Relaxed point defects in Sc3Ge4 (Cmcm)

Each is one defect in a periodic cell, named by the atoms that it adds and removes. Nearby atoms may have rearranged, and its site needn't be the most stable one. Unless it was free, the lattice is the bulk crystal's, which may come from another functional.

One interstitial F atom (FGe40Sc30), relaxed in r2SCAN with the lattice free:
71
Lattice="-0.003 10.1821 0 -9.6189 -5.0877 0 0 0 13.6459" pbc="T T T"
Ge -7.699 0.077 0.082
Ge -3.836 0.084 0.073
Ge -5.794 5.254 0.123
Sc -5.771 -1.661 1.326
Sc -3.855 3.437 1.305
Sc -1.922 8.535 1.318
Sc -7.695 3.408 1.378
Sc -0.005 3.44 1.35
Ge -7.769 -3.806 1.452
Ge -5.767 1.303 1.49
Ge -1.872 1.303 1.479
Ge -3.807 6.403 1.48
Ge -0.044 6.383 1.483
Ge -7.661 -2.146 3.406
Sc -7.706 0.585 3.406
Sc -3.83 0.599 3.406
Sc -0.003 0.599 3.406
Ge -5.748 2.966 3.406
Ge -1.961 2.957 3.406
Sc -5.781 5.699 3.406
Sc -1.932 5.684 3.406
Ge -3.875 8.052 3.406
Ge -0.007 8.057 3.406
Ge -5.767 1.303 5.322
Ge -1.872 1.303 5.334
Ge -3.807 6.403 5.332
Ge -0.044 6.383 5.329
Ge -7.769 -3.806 5.36
Sc -7.695 3.408 5.434
Sc -5.771 -1.661 5.487
Sc -3.855 3.437 5.507
Sc -0.005 3.44 5.462
Sc -1.922 8.535 5.494
Ge -7.699 0.077 6.73
Ge -3.836 0.084 6.739
Ge -5.794 5.253 6.69
Ge -1.934 5.002 6.936
Ge -9.578 4.93 7.061
Sc -5.744 1.67 8.145
Sc -1.928 1.707 8.121
Sc -3.845 6.787 8.136
Sc -0.02 6.785 8.125
Sc -7.694 -3.387 8.227
Ge -7.605 3.677 8.185
Ge -9.582 -1.227 8.274
Ge -5.768 -1.22 8.271
Ge -3.905 3.839 8.31
Ge -1.982 8.919 8.307
Ge -5.607 -2.773 10.229
Sc -7.685 -0.55 10.229
Sc -3.838 -0.512 10.229
Ge -7.748 2.171 10.229
Ge -3.827 2.19 10.229
Ge -0.196 2.331 10.229
Sc -9.613 4.584 10.229
Sc -5.816 4.587 10.229
Sc -1.96 4.575 10.229
F -7.729 5.639 10.229
Ge -1.895 7.275 10.229
Ge -3.905 3.839 12.148
Sc -7.694 -3.387 12.231
Ge -9.582 -1.227 12.185
Ge -5.768 -1.22 12.187
Ge -1.982 8.919 12.151
Sc -5.744 1.67 12.313
Sc -1.928 1.707 12.337
Ge -7.605 3.677 12.273
Sc -3.845 6.787 12.322
Sc -0.02 6.785 12.333
Ge -9.578 4.93 13.398
Ge -1.934 5.002 13.522
